Relaxed surfaces of Hg2CdTe2S (Cmc21)

Miller indices refer to the conventional cell with roughly a = 13.4 Å, b = 7.7 Å, c = 7.3 Å. A slab's termination, or an adsorbate's site, needn't be the most stable one. Unless it was free, the lattice is the bulk crystal's, which may come from another functional.

A (100) slab (4 Cd, 8 Hg, 4 S and 8 Te atoms), relaxed in r2SCAN:
24
Lattice="7.3465 0 0 0 7.7337 0 0 0 25.4395" pbc="T T F"
Te 6.517 1.438 6.965
Te 2.844 6.295 6.965
Hg 3.935 0.935 7.826
Hg 0.262 6.799 7.826
Cd 0.235 2.758 9.229
Cd 3.908 4.976 9.229
S 2.813 2.646 9.374
S 6.486 5.088 9.374
Te 6.461 1.313 11.457
Te 2.788 6.421 11.457
Hg 3.604 1.43 11.566
Hg 7.277 6.304 11.566
Hg 7.277 2.437 13.874
Hg 3.604 5.297 13.874
Te 2.788 2.554 13.982
Te 6.461 5.179 13.982
S 6.486 1.221 16.066
S 2.813 6.512 16.066
Cd 3.908 1.109 16.211
Cd 0.235 6.625 16.211
Hg 0.262 2.932 17.614
Hg 3.935 4.802 17.614
Te 2.844 2.428 18.474
Te 6.517 5.305 18.474

A (110) slab (4 Cd, 8 Hg, 4 S and 8 Te atoms), relaxed in r2SCAN with the first 8 atoms held:
24
Lattice="7.3465 0 0 0 7.7583 0 0 0 25.7092" pbc="T T F"
Cd 3.99 6.372 11.631
S 6.54 6.435 11.741
Hg 0 1.143 11.785
Te 2.849 1.218 11.815
Hg 0 5.232 13.895
Te 2.849 5.219 13.974
Te 6.522 2.539 14.113
Hg 3.674 2.526 14.192
Te 2.914 1.49 7.08
Te 6.578 6.239 7.193
Hg 0.318 0.912 7.82
Hg 4.009 6.879 7.969
Hg 3.6 2.711 9.511
Te 6.493 2.705 9.608
S 2.865 5.253 9.619
Cd 0.285 5.345 9.677
Te 6.527 6.544 16.272
S 2.865 1.307 16.356
Hg 3.649 6.523 16.386
Cd 0.301 1.393 16.49
Cd 4.175 2.914 17.795
Hg 0.362 4.624 17.963
S 6.524 2.505 18.464
Te 2.923 5.209 18.749

A (310) slab (6 Cd, 12 Hg, 6 S and 12 Te atoms), relaxed in r2SCAN:
36
Lattice="7.3465 0 0 0 13.4094 0 0 0 23.749" pbc="T T F"
Te 2.969 4.468 6.965
Te 2.94 13.393 7.076
S 2.836 9.094 7.297
Hg 0.42 4.496 7.901
Cd 0.543 9.151 8.136
Hg 0.432 13.284 8.095
Hg 3.428 6.864 8.301
Cd 3.881 11.096 8.45
Te 6.398 6.827 8.619
Hg 3.436 2.252 8.662
S 6.48 11.16 8.707
Te 6.415 2.223 8.795
Te 2.791 6.622 11.119
Te 2.757 11.243 11.09
S 2.799 2.321 11.194
Hg 7.298 6.574 11.328
Hg 7.229 11.208 11.266
Cd 0.241 2.429 11.395
Hg 3.625 0.173 12.421
Cd 3.914 4.318 12.354
Hg 3.556 8.949 12.483
Te 6.464 0.125 12.63
S 6.473 4.427 12.555
Te 6.43 8.914 12.659
Te 2.742 4.524 14.954
S 2.806 8.997 15.042
Hg 7.11 4.496 15.087
Te 2.725 13.33 15.13
Cd 0.208 9.061 15.299
Hg 7.102 13.292 15.448
Cd 4.216 11.005 15.613
Hg 4.105 6.873 15.654
Hg 4.093 2.251 15.848
S 6.51 11.062 16.452
Te 6.614 6.764 16.673
Te 6.643 2.279 16.784

A (010) slab (6 Cd, 12 Hg, 6 S and 12 Te atoms), relaxed in r2SCAN:
36
Lattice="7.3465 0 0 0 13.4521 0 0 0 23.8116" pbc="T T F"
Te 6.61 4.599 7.124
Te 6.61 8.854 7.124
S 6.527 0 7.185
Cd 4.222 0 7.987
Hg 4.092 4.61 8.136
Hg 4.092 8.842 8.136
Hg 7.106 2.162 8.367
Hg 7.106 11.29 8.367
Te 2.718 2.235 8.7
Te 2.718 11.217 8.7
Cd 0.185 6.726 8.792
S 2.823 6.726 8.864
S 6.472 6.726 11.142
Te 6.467 2.191 11.182
Cd 3.901 6.726 11.219
Te 6.467 11.261 11.182
Hg 3.632 2.122 11.427
Hg 3.632 11.331 11.427
Hg 7.305 4.604 12.385
Hg 7.305 8.848 12.385
Cd 0.228 0 12.593
Te 2.794 4.535 12.63
Te 2.794 8.917 12.63
S 2.799 0 12.67
S 6.496 0 14.948
Cd 3.858 0 15.019
Te 6.391 4.491 15.112
Te 6.391 8.961 15.112
Hg 3.433 4.564 15.445
Hg 3.433 8.888 15.445
Hg 0.419 2.116 15.675
Hg 0.419 11.336 15.675
Cd 0.549 6.726 15.825
S 2.853 6.726 16.626
Te 2.936 2.128 16.688
Te 2.936 11.325 16.688
